Relaxed structures from a DFT study of S substituting for Si at the coincidence interface of Si-terminated CoSi2(111) with Ta-terminated WC-type TaN(0001)

They can include metastable forms and reference structures, such as a clean host or a free molecule. Learned potentials proposed many of the starting structures, and made any amorphous part.

A periodic cell (Co35N36SSi69Ta48), relaxed in r2SCAN with the first 45 atoms held:
189
Lattice="9.3964 3.255 0 -7.5171 6.51 0 -0.1639 0.9145 26.5371" pbc="T T T"
Si 1.687 0.742 0.128
Si -0.131 4.011 0.103
Si 3.576 4.045 0.129
Si 7.318 3.988 0.099
Si -3.946 4.058 0.101
Si -2.024 7.272 0.135
Si 1.707 7.274 0.096
N 1.868 2.199 21.622
N -0.972 2.737 21.575
N 6.531 3.838 21.599
N 3.727 4.382 21.619
N 0.939 4.903 21.608
N -1.88 5.462 21.583
N -4.708 6.033 21.604
N 5.61 6.568 21.572
N -2.832 8.194 21.626
N 2.803 7.103 21.67
N -0.011 7.632 21.677
N 1.852 9.805 21.669
Ta 0.573 3.221 23.025
Ta 5.259 4.99 23.018
Ta -3.072 6.56 23.031
Ta -2.212 3.837 23.082
Ta 8.086 4.396 23.073
Ta 2.438 5.461 23.113
Ta -0.325 5.97 23.085
Ta -5.94 7.055 23.11
Ta 4.397 7.661 23.074
Ta -1.253 8.77 23.114
Ta 3.425 2.756 23.169
Ta 1.547 8.18 23.328
Si 5.187 3.729 25.204
Si 1.699 3.808 25.207
Si 3.328 7.011 25.234
Si -0.369 7.232 25.238
Si -4.138 7.261 25.209
Si 1.672 10.322 25.232
Si -2.219 3.852 25.54
Co -0.35 2.758 25.626
Co -2.204 6.015 25.647
Co 5.301 6.028 25.629
Co -5.937 5.936 25.697
Co 1.456 6.027 25.702
Co -0.284 9.345 25.703
Co 3.421 2.764 26.134
Si -0.16 1.824 1.572
Si -5.793 5.081 1.584
Si -2.022 5.088 1.578
Si 1.716 5.089 1.587
Si 5.477 5.097 1.574
Si -0.146 8.347 1.587
Si 3.613 1.824 1.791
Co -3.903 4.001 2.342
Co -0.153 3.989 2.348
Co 7.361 4.008 2.341
Co 1.694 0.725 2.377
Co 3.607 4.035 2.381
Co -1.989 7.234 2.387
Co 1.73 7.252 2.351
Si -2.029 2.912 3.147
Si 3.616 6.191 3.15
Si 1.724 2.91 3.161
Si 5.502 2.917 3.153
Si -0.121 6.144 3.163
Si -3.902 6.156 3.15
Si 1.705 9.409 3.151
Si -3.886 3.977 4.659
Si -0.129 3.971 4.668
Si 3.63 3.969 4.688
Si 7.389 3.982 4.66
Si -5.769 7.225 4.681
Si -1.992 7.225 4.691
Si 1.752 7.226 4.67
Co -2.011 2.895 5.443
Co 5.525 2.887 5.437
Co -3.876 6.145 5.434
Co 3.637 6.137 5.438
Co 1.747 9.396 5.437
Co 1.749 2.879 5.452
Co -0.112 6.132 5.46
Si -0.136 1.799 6.203
Si 3.645 1.802 6.2
Si 1.766 5.046 6.224
Si -1.995 5.056 6.22
Si 5.52 5.051 6.22
Si -0.117 8.303 6.218
Si 3.638 8.309 6.175
Si -2.007 2.891 7.736
Si 1.757 2.852 7.74
Si 5.565 2.872 7.723
Si -3.838 6.138 7.718
Si 3.663 6.091 7.727
Si 1.777 9.353 7.725
Si -0.091 6.099 7.756
Co -0.17 1.766 8.521
Co 3.701 1.801 8.507
Co -1.986 5.049 8.544
Co 1.801 5.006 8.54
Co 5.538 5.027 8.546
Co -0.091 8.269 8.531
Co 3.7 8.258 8.464
Si -5.743 7.196 9.113
Si 1.824 7.187 9.25
Si -3.831 3.947 9.318
Si 3.67 3.937 9.324
Si 7.382 3.901 9.335
Si -0.108 3.951 9.291
Si -1.966 7.2 9.341
Si 3.605 1.71 10.714
Si 3.728 8.261 10.718
Si -0.138 1.774 10.753
Si -1.978 5.035 10.811
Si 1.818 4.984 10.798
Si 5.554 5.054 10.776
Si -0.018 8.217 10.753
Co -5.78 7.193 11.333
Co -0.121 3.952 11.639
Co 1.915 7.221 11.579
Co -3.737 3.873 11.793
Co 3.665 3.935 11.8
Co -1.97 7.143 11.794
Co 7.17 3.728 11.869
Si 3.744 6.139 12.15
Si 0.084 6.158 12.08
Si -1.88 2.653 12.238
Si 1.766 2.724 12.242
Si -4.061 6.09 12.232
Si 1.843 9.467 12.224
S 5.308 2.743 12.287
Ta 5.312 4.963 14.172
Ta 3.426 2.81 14.34
Ta 2.429 5.481 14.3
Ta -5.95 7.124 14.253
Ta 4.369 7.665 14.3
Ta 0.534 3.333 14.384
Ta -2.235 3.895 14.393
Ta 8.122 4.366 14.361
Ta 1.514 8.142 14.373
Ta -1.264 8.71 14.371
Ta -0.41 6.018 14.458
Ta -3.116 6.592 14.468
N 1.856 2.237 15.784
N -0.99 2.761 15.836
N 6.554 3.859 15.793
N 3.73 4.412 15.763
N -4.73 6.026 15.811
N 5.589 6.568 15.778
N 2.783 7.092 15.807
N 1.862 9.803 15.799
N 0.902 4.931 15.856
N -1.931 5.479 15.917
N -0.028 7.645 15.887
N -2.84 8.215 15.868
Ta 5.293 4.937 17.223
Ta -5.98 7.105 17.248
Ta 4.347 7.645 17.249
Ta 3.418 2.772 17.26
Ta 0.6 3.302 17.27
Ta -2.228 3.842 17.279
Ta 8.117 4.389 17.262
Ta 2.48 5.477 17.256
Ta -0.339 6.018 17.311
Ta -3.169 6.569 17.301
Ta 1.543 8.189 17.284
Ta -1.278 8.739 17.287
N 1.859 2.214 18.716
N -0.968 2.753 18.718
N 6.548 3.851 18.709
N 3.731 4.392 18.708
N 0.923 4.929 18.726
N -1.903 5.471 18.735
N -4.734 6.017 18.717
N 5.602 6.558 18.703
N 2.792 7.103 18.73
N -0.018 7.649 18.749
N -2.845 8.198 18.733
N 1.856 9.809 18.729
Ta 5.295 4.928 20.148
Ta 3.422 2.76 20.184
Ta 0.608 3.295 20.162
Ta -2.217 3.841 20.16
Ta 8.116 4.376 20.172
Ta 2.486 5.474 20.184
Ta -0.324 6.013 20.191
Ta -3.154 6.561 20.171
Ta -5.977 7.098 20.182
Ta 4.356 7.648 20.171
Ta 1.545 8.183 20.232
Ta -1.274 8.725 20.192

A slab (Co35N36SSi69Ta48), relaxed in r2SCAN with the first 45 atoms held:
189
Lattice="9.3964 3.255 0 -7.5171 6.51 0 0 0 37.41" pbc="T T F"
N -0.974 2.744 13.722
N -3.788 3.32 13.722
N 6.529 3.841 13.749
N 0.934 4.908 13.749
N -1.882 5.469 13.722
N -4.71 6.039 13.749
N -0.03 0.044 13.817
N 4.682 1.687 13.768
N 1.865 2.205 13.768
N 3.722 4.386 13.768
N 2.799 7.108 13.817
N -0.016 7.635 13.817
Ta -1.312 1.146 15.223
Ta 0.571 3.227 15.17
Ta -2.215 3.844 15.227
Ta -5.002 4.412 15.223
Ta 5.255 4.995 15.17
Ta -0.329 5.974 15.223
Ta -3.073 6.565 15.17
Ta 1.574 0.55 15.258
Ta 6.261 2.263 15.258
Ta 3.423 2.759 15.314
Ta 2.434 5.465 15.258
Ta 1.544 8.184 15.473
Si -0.207 0.553 17.38
Si 5.188 3.728 17.352
Si 1.702 3.803 17.352
Si 3.328 7.006 17.38
Si -0.368 7.228 17.38
Si -4.138 7.257 17.352
Si -2.215 3.844 17.686
Co -0.345 2.753 17.779
Co 7.234 2.831 17.846
Co -5.937 5.933 17.846
Co -2.204 6.009 17.779
Co 1.456 6.023 17.846
Co 5.302 6.026 17.779
Co 3.423 2.759 18.279
Si 1.526 1.652 18.813
Si -0.294 4.922 18.784
Si 7.155 4.897 18.784
Si -4.108 4.968 18.784
Si 3.413 4.956 18.813
Si -2.187 8.18 18.813
Si 1.544 8.184 18.778
S -0.021 7.653 4.712
Ta 1.556 0.591 6.512
Ta -1.273 1.14 6.511
Ta 6.205 2.249 6.489
Ta 3.414 2.77 6.51
Ta 0.599 3.29 6.508
Ta -2.215 3.831 6.505
Ta -5.023 4.394 6.51
Ta 5.291 4.936 6.508
Ta 2.491 5.467 6.514
Ta -0.344 5.968 6.487
Ta -3.164 6.555 6.51
Ta 1.59 8.2 6.494
N -0.021 7.643 7.941
N -0.017 0.049 7.987
N 4.669 1.679 7.983
N 1.857 2.216 7.986
N -0.964 2.748 7.978
N -3.782 3.303 7.983
N 6.551 3.85 7.983
N 3.727 4.394 7.981
N 0.919 4.923 7.982
N -1.904 5.467 7.979
N -4.712 6.019 7.981
N 2.802 7.101 7.988
Ta 1.545 0.588 9.417
Ta -1.276 1.125 9.411
Ta 6.243 2.216 9.404
Ta 3.422 2.762 9.414
Ta 0.603 3.299 9.409
Ta -2.214 3.842 9.405
Ta -5.034 4.39 9.414
Ta 5.299 4.93 9.409
Ta 2.48 5.476 9.414
Ta -0.334 6.016 9.4
Ta -3.15 6.559 9.406
Ta 1.543 8.184 9.415
N -0.024 0.04 10.88
N 4.679 1.679 10.866
N 1.86 2.213 10.867
N -0.964 2.752 10.86
N -3.784 3.306 10.858
N 6.554 3.84 10.862
N 3.73 4.388 10.868
N 0.918 4.931 10.862
N -1.895 5.473 10.857
N -4.72 6.017 10.864
N 2.792 7.105 10.88
N -0.017 7.643 10.873
Ta 1.541 0.588 12.332
Ta -1.28 1.122 12.321
Ta 6.244 2.214 12.329
Ta 3.423 2.759 12.332
Ta 0.607 3.297 12.305
Ta -2.215 3.844 12.3
Ta -5.039 4.396 12.322
Ta 5.297 4.928 12.305
Ta 2.484 5.475 12.332
Ta -0.325 6.015 12.318
Ta -3.151 6.562 12.305
Ta 1.543 8.184 12.373
Si -0.341 2.749 20.258
Si 7.188 2.765 20.269
Si -5.971 6.008 20.268
Si -2.204 6.015 20.259
Si 1.537 6.02 20.269
Si 5.296 6.025 20.26
Si 3.419 2.763 20.471
Co -4.086 4.934 21.033
Co -0.337 4.919 21.029
Co 7.174 4.935 21.033
Co 1.545 8.188 21.035
Co 1.507 1.655 21.073
Co 3.422 4.972 21.073
Co -2.184 8.167 21.067
Si -2.215 3.845 21.835
Si 1.535 3.848 21.849
Si 5.306 3.851 21.846
Si -4.095 7.093 21.848
Si -0.313 7.082 21.836
Si 3.427 7.131 21.847
Si -0.364 0.58 21.85
Si 1.538 1.675 23.382
Si -4.09 4.935 23.355
Si -0.334 4.927 23.35
Si 3.423 4.939 23.38
Si 7.179 4.932 23.355
Si -2.213 8.184 23.374
Si 1.545 8.19 23.356
Co -0.344 0.591 24.144
Co -2.213 3.845 24.13
Co 1.544 3.846 24.142
Co 5.301 3.846 24.138
Co -4.096 7.102 24.142
Co -0.331 7.095 24.116
Co 3.426 7.113 24.139
Si -0.338 2.761 24.896
Si 3.422 2.761 24.904
Si 7.178 2.753 24.881
Si -5.977 6.021 24.902
Si -2.211 6.014 24.876
Si 1.546 6.019 24.881
Si 5.303 6.018 24.891
Si -0.335 0.598 26.449
Si -2.215 3.839 26.436
Si 1.551 3.84 26.446
Si 5.301 3.849 26.437
Si -4.101 7.1 26.445
Si -0.333 7.098 26.411
Si 3.431 7.104 26.44
Co -0.335 2.769 27.211
Co 3.433 2.756 27.216
Co 7.179 2.756 27.179
Co -5.981 6.012 27.214
Co -2.212 6.011 27.175
Co 1.55 6.018 27.177
Co 5.304 6.015 27.203
Si 1.546 1.675 27.97
Si -4.092 4.935 27.97
Si -0.328 4.942 27.96
Si 3.421 4.927 27.976
Si 7.187 4.924 27.969
Si -2.205 8.173 27.964
Si 1.533 8.18 27.964
Si 3.465 2.731 29.517
Si -0.33 2.81 29.514
Si 7.182 2.775 29.472
Si -6.018 5.994 29.516
Si -2.227 6.007 29.467
Si 1.56 6.008 29.467
Si 5.303 6.015 29.5
Co 1.543 1.674 30.246
Co -0.33 4.988 30.236
Co -2.166 8.152 30.241
Co 1.494 8.156 30.239
Co -4.104 4.931 30.257
Co 3.43 4.918 30.264
Co 7.19 4.941 30.257
Si -0.322 0.602 30.87
Si -2.218 3.842 30.881
Si 1.551 3.823 30.871
Si 5.306 3.85 30.885
Si -4.114 7.104 30.87
Si 3.431 7.097 30.884

A slab (Co35N36SSi69Ta48), relaxed in r2SCAN with the first 45 atoms held:
189
Lattice="9.3964 3.255 0 -7.5171 6.51 0 0 0 37.41" pbc="T T F"
N -0.974 2.744 13.722
N -3.788 3.32 13.722
N 6.529 3.841 13.749
N 0.934 4.908 13.749
N -1.882 5.469 13.722
N -4.71 6.039 13.749
N -0.03 0.044 13.817
N 4.682 1.687 13.768
N 1.865 2.205 13.768
N 3.722 4.386 13.768
N 2.799 7.108 13.817
N -0.016 7.635 13.817
Ta -1.312 1.146 15.223
Ta 0.571 3.227 15.17
Ta -2.215 3.844 15.227
Ta -5.002 4.412 15.223
Ta 5.255 4.995 15.17
Ta -0.329 5.974 15.223
Ta -3.073 6.565 15.17
Ta 1.574 0.55 15.258
Ta 6.261 2.263 15.258
Ta 3.423 2.759 15.314
Ta 2.434 5.465 15.258
Ta 1.544 8.184 15.473
Si -0.207 0.553 17.38
Si 5.188 3.728 17.352
Si 1.702 3.803 17.352
Si 3.328 7.006 17.38
Si -0.368 7.228 17.38
Si -4.138 7.257 17.352
Si -2.215 3.844 17.686
Co -0.345 2.753 17.779
Co 7.234 2.831 17.846
Co -5.937 5.933 17.846
Co -2.204 6.009 17.779
Co 1.456 6.023 17.846
Co 5.302 6.026 17.779
Co 3.423 2.759 18.279
Si 1.526 1.652 18.813
Si -0.294 4.922 18.784
Si 7.155 4.897 18.784
Si -4.108 4.968 18.784
Si 3.413 4.956 18.813
Si -2.187 8.18 18.813
Si 1.544 8.184 18.778
Ta 1.543 0.589 6.506
Ta -1.275 1.131 6.505
Ta 6.243 2.217 6.506
Ta 3.423 2.76 6.504
Ta 0.605 3.303 6.502
Ta -2.215 3.845 6.5
Ta -5.035 4.388 6.505
Ta 5.302 4.929 6.502
Ta 2.483 5.473 6.506
Ta -0.335 6.016 6.505
Ta -3.155 6.558 6.502
Ta 1.544 8.185 6.511
N -0.022 0.045 7.984
N 4.677 1.676 7.98
N 1.858 2.216 7.98
N -0.962 2.758 7.977
N -3.782 3.303 7.977
N 6.555 3.844 7.98
N 3.735 4.387 7.98
N 0.918 4.93 7.98
N -1.901 5.473 7.977
N -4.721 6.015 7.98
N 2.795 7.101 7.984
N -0.02 7.643 7.984
Ta 1.543 0.589 9.412
Ta -1.275 1.13 9.409
Ta 6.243 2.216 9.412
Ta 3.423 2.759 9.41
Ta 0.605 3.301 9.405
Ta -2.215 3.844 9.401
Ta -5.036 4.388 9.409
Ta 5.301 4.929 9.405
Ta 2.483 5.473 9.412
Ta -0.334 6.016 9.409
Ta -3.154 6.558 9.405
Ta 1.544 8.184 9.424
N -0.024 0.041 10.88
N 4.677 1.679 10.866
N 1.86 2.213 10.866
N -0.964 2.755 10.858
N -3.784 3.306 10.857
N 6.554 3.842 10.863
N 3.732 4.386 10.866
N 0.92 4.93 10.862
N -1.897 5.473 10.857
N -4.722 6.017 10.863
N 2.793 7.104 10.88
N -0.017 7.643 10.88
Ta 1.541 0.589 12.331
Ta -1.28 1.123 12.32
Ta 6.244 2.214 12.331
Ta 3.423 2.759 12.331
Ta 0.607 3.297 12.304
Ta -2.215 3.844 12.299
Ta -5.039 4.396 12.32
Ta 5.297 4.929 12.304
Ta 2.485 5.475 12.331
Ta -0.325 6.014 12.321
Ta -3.152 6.562 12.304
Ta 1.544 8.184 12.376
Si -0.34 2.746 20.259
Si 7.189 2.762 20.27
Si -5.97 6.005 20.269
Si -2.202 6.013 20.26
Si 1.539 6.016 20.27
Si 5.298 6.021 20.261
Si 3.422 2.759 20.472
Co -4.084 4.93 21.032
Co -0.335 4.916 21.03
Co 7.175 4.931 21.032
Co 1.547 8.184 21.035
Co 1.509 1.651 21.072
Co 3.423 4.968 21.072
Co -2.182 8.163 21.068
Si -0.362 0.576 21.847
Si -2.213 3.841 21.832
Si 1.538 3.843 21.846
Si 5.308 3.847 21.844
Si -4.093 7.088 21.846
Si -0.31 7.078 21.835
Si 3.429 7.127 21.844
Si 1.542 1.668 23.382
Si -4.088 4.927 23.355
Si -0.33 4.921 23.353
Si 3.428 4.931 23.381
Si 7.183 4.927 23.356
Si -2.209 8.177 23.377
Si 1.548 8.183 23.359
Co -0.342 0.585 24.14
Co -2.21 3.84 24.127
Co 1.549 3.84 24.138
Co 5.307 3.837 24.134
Co -4.092 7.091 24.137
Co -0.327 7.088 24.117
Co 3.428 7.104 24.135
Si 7.182 2.746 24.892
Si -0.334 2.756 24.895
Si 3.427 2.751 24.903
Si -5.976 6.013 24.901
Si -2.208 6.008 24.885
Si 1.548 6.01 24.891
Si 5.306 6.01 24.887
Si -0.334 0.59 26.446
Si -2.21 3.837 26.432
Si 1.559 3.833 26.444
Si 5.31 3.834 26.433
Si -4.097 7.087 26.442
Si -0.328 7.089 26.413
Si 3.429 7.093 26.435
Co 3.44 2.742 27.207
Co 7.184 2.744 27.194
Co -0.328 2.765 27.202
Co -5.982 6.003 27.206
Co -2.206 6.004 27.189
Co 1.552 6.009 27.192
Co 5.308 6.005 27.191
Si 1.551 1.666 27.981
Si -4.103 4.917 27.967
Si -0.324 4.926 27.985
Si 3.441 4.907 27.973
Si 7.193 4.932 27.967
Si -2.206 8.168 27.99
Si 1.543 8.173 27.99
Si 7.188 2.814 29.449
Si -2.265 5.973 29.445
Si 1.609 5.972 29.447
Si 3.473 2.719 29.514
Si -0.323 2.802 29.512
Si -6.015 5.983 29.514
Si 5.309 6.004 29.498
Co 1.55 1.664 30.259
Co -4.099 4.923 30.263
Co 3.433 4.906 30.27
Co 7.199 4.928 30.263
Co -0.326 5.031 30.292
Co -2.113 8.115 30.297
Co 1.454 8.119 30.298
Si -0.317 0.587 30.896
Si -2.21 3.837 30.904
Si 1.549 3.821 30.895
Si 5.313 3.836 30.91
Si -4.102 7.098 30.894
Si 3.429 7.088 30.908
S -0.329 7.089 31.083
